Relaxed crystal structures

Hf5O2N5 (C2/m), relaxed in LDA:
{"group": "C2/m", "cell": {"a": 10.261, "b": 3.027, "c": 8.972, "beta": 105.68}, "sites": [["Hf", "2a", 0, 0, 0], ["Hf", "4i", 0.1128, 0, 0.4229], ["Hf", "4i", 0.2975, 0, 0.1916], ["O", "4i", 0.0448, 0, 0.7867], ["N", "2d", 0, 0.5, 0.5], ["N", "4i", 0.263, 0, 0.6481], ["N", "4i", 0.3429, 0, 0.947]]}
